Relaxed surfaces of La2Pb5S8 (C2/m)

Miller indices refer to the conventional cell with roughly a = 14.5 Å, b = 8.4 Å, c = 8.4 Å, beta = 125.3°. A slab's termination, or an adsorbate's site, needn't be the most stable one. Unless it was free, the lattice is the bulk crystal's, which may come from another functional.

A (11-1) slab (4 La, 10 Pb and 16 S atoms), relaxed in r2SCAN+rVV10 with the first 15 atoms held:
30
Lattice="8.2924 0 0 0.0793 8.403 0 0 0 24.6426" pbc="T T F"
La 4.146 0 10.829
S 2.152 2.064 10.831
S 6.199 2.052 10.766
Pb 0.04 4.201 10.829
Pb 4.186 4.201 10.829
S 6.22 6.339 10.827
S 2.173 6.351 10.892
Pb 2.063 2.127 13.794
Pb 6.21 2.127 13.794
S 0.041 4.259 13.838
S 4.108 4.275 13.778
La 2.103 6.328 13.794
Pb 6.249 6.328 13.794
S 0.098 8.382 13.811
S 4.165 8.398 13.75
S 8.323 8.312 7.727
S 4.321 3.962 7.805
S 4.213 0.035 8.016
La 6.359 2.022 8.014
S 8.306 4.147 8.016
Pb 2.188 2.134 8.066
Pb 6.29 6.298 8.067
Pb 1.984 6.414 8.067
S 1.99 2.14 16.55
S 6.218 2.165 16.536
S 1.959 6.243 16.548
S 6.326 6.297 16.541
Pb 8.34 8.347 16.618
Pb 4.141 0.247 16.675
La 8.253 4.221 16.662

A (010) slab (6 La, 15 Pb and 24 S atoms), relaxed in r2SCAN+rVV10:
45
Lattice="8.3841 0 0 0.221 11.748 0 0 0 28.2464" pbc="T T F"
S 2.262 6.272 7.74
S 2.604 11.733 7.795
Pb 2.02 2.656 8.115
La 2.075 9.023 8.101
Pb 4.094 5.928 9.69
Pb 0.137 5.872 9.825
S 4.157 8.8 9.921
Pb 4.418 11.709 9.906
S 4.1 2.906 9.969
S 0.211 8.816 10.045
S 0.163 2.904 10.059
S 2.178 5.922 11.643
La 6.326 2.927 11.921
S 2.543 11.667 11.874
Pb 2.168 2.868 12.047
S 6.577 5.812 12.019
Pb 6.424 8.77 11.993
S 6.419 0.045 12.117
La 2.247 8.815 12.07
Pb 4.301 0.026 14.123
Pb 8.305 0.052 14.123
S 4.492 2.911 14.123
S 8.209 2.906 14.123
Pb 8.351 5.76 14.123
S 4.246 8.739 14.123
S 8.536 8.772 14.123
S 6.419 0.045 16.129
Pb 2.168 2.868 16.2
S 6.577 5.812 16.228
La 2.247 8.815 16.176
La 6.326 2.927 16.325
Pb 6.424 8.77 16.254
S 2.543 11.667 16.372
S 2.178 5.922 16.603
S 0.163 2.904 18.188
S 0.211 8.816 18.202
S 4.1 2.906 18.278
S 4.157 8.8 18.325
Pb 4.418 11.709 18.34
Pb 0.137 5.872 18.421
Pb 4.094 5.928 18.557
Pb 2.02 2.656 20.131
La 2.075 9.023 20.146
S 2.262 6.272 20.506
S 2.604 11.733 20.451

A (100) slab (4 La, 10 Pb and 16 S atoms), relaxed in r2SCAN+rVV10 with the first 15 atoms held:
30
Lattice="8.3905 0 0 0 8.3841 0 0 0 24.5236" pbc="T T F"
S 2.108 2.108 10.694
S 6.283 2.108 10.694
Pb 4.195 0 10.762
Pb 0 4.192 10.762
Pb 4.195 4.192 10.762
S 2.108 6.277 10.83
S 6.283 6.277 10.83
Pb 2.098 2.151 13.699
Pb 6.293 2.151 13.699
S 0 4.31 13.698
S 4.195 4.337 13.704
La 2.098 6.343 13.699
La 6.293 6.343 13.699
S 0 8.35 13.694
S 4.195 8.377 13.7
S 0 0.016 7.645
S 4.195 3.933 7.682
S 4.195 0.028 7.783
S 0 4.032 7.803
La 2.079 2.015 7.999
La 6.311 2.015 7.999
Pb 2.04 6.304 8.081
Pb 6.351 6.304 8.081
S 2.136 2.122 16.347
S 6.255 2.122 16.347
S 1.979 6.365 16.398
S 6.411 6.365 16.398
Pb 0 0.099 16.543
Pb 4.195 0.385 16.683
Pb 0 4.478 16.657
